Relaxed structures from a DFT study of a free-standing (001) film of 6 cation layers cut from polar orthorhombic (Pca21) HfO2; polar axis c, at -3% biaxial strain, with 1 × (OH⁻ added on the positive face and H⁺ added on the negative face) per 25 Å² cell

They can include metastable forms, forms that only their symmetry keeps from distorting, and reference structures, such as a clean host or a free molecule. Many lattices were held, and may come from another functional. Learned potentials proposed many of the starting structures, and made any amorphous part.

A film (2 H, 12 Hf and 25 O atoms), relaxed in r2SCAN+rVV10:
39
Lattice="4.8643 0 0 0 5.068 0 0 0 30" pbc="T T F"
H 1.37 2.023 6.982
O 2.09 1.355 7.093
O 0.391 3.183 7.722
O 4.218 0.475 8.186
Hf 3.591 2.297 8.404
Hf 1.172 4.948 8.413
O 2.602 3.78 9.478
O 2.103 1.268 9.669
O 4.37 2.008 10.365
O 0.422 4.495 10.383
Hf 3.503 0.188 10.873
Hf 1.298 2.719 10.941
O 2.674 3.839 12.148
O 2.184 1.302 12.197
O 4.447 0.622 12.822
O 0.413 3.148 12.872
Hf 3.542 2.36 13.475
Hf 1.3 4.905 13.476
O 2.665 3.776 14.745
O 2.186 1.241 14.755
O 4.461 1.917 15.395
O 0.388 4.454 15.397
Hf 3.532 0.183 16.045
Hf 1.316 2.718 16.042
O 2.183 1.31 17.324
O 2.662 3.849 17.332
O 4.461 0.642 17.954
O 0.398 3.178 17.964
Hf 3.562 2.377 18.611
Hf 1.283 4.905 18.637
O 2.205 1.264 19.836
O 2.673 3.798 19.885
O 4.517 1.903 20.55
O 0.389 4.467 20.676
Hf 3.426 0.236 21.202
Hf 1.422 2.685 21.158
O 2.323 1.428 22.385
O 2.683 3.9 22.535
H 3.021 3.135 23.018

A film (2 H, 12 Hf and 25 O atoms), relaxed in r2SCAN+rVV10:
39
Lattice="4.8643 0 0 0 5.068 0 0 0 30.2" pbc="T T F"
H 1.354 2.018 7.014
O 2.074 1.35 7.126
O 0.375 3.178 7.757
O 4.201 0.47 8.22
Hf 3.575 2.293 8.437
Hf 1.155 4.944 8.445
O 2.586 3.776 9.51
O 2.087 1.264 9.701
O 4.353 2.004 10.398
O 0.406 4.491 10.415
Hf 3.488 0.184 10.905
Hf 1.282 2.715 10.973
O 2.167 1.298 12.23
O 2.657 3.835 12.178
O 4.431 0.617 12.852
O 0.397 3.144 12.903
Hf 3.527 2.355 13.508
Hf 1.285 4.901 13.507
O 2.17 1.235 14.791
O 2.648 3.772 14.772
O 4.447 1.909 15.42
O 0.373 4.45 15.433
Hf 3.515 0.177 16.076
Hf 1.301 2.714 16.073
O 2.168 1.313 17.37
O 2.647 3.837 17.351
O 4.433 0.639 17.986
O 0.369 3.172 17.989
Hf 1.268 4.912 18.634
Hf 3.554 2.359 18.677
O 2.153 1.246 19.931
O 2.621 3.801 19.857
O 0.309 4.446 20.592
O 4.448 1.918 20.67
Hf 3.397 0.13 21.226
Hf 1.393 2.765 21.183
O 2.56 3.88 22.409
O 2.191 1.38 22.561
H 2.601 1.993 23.186
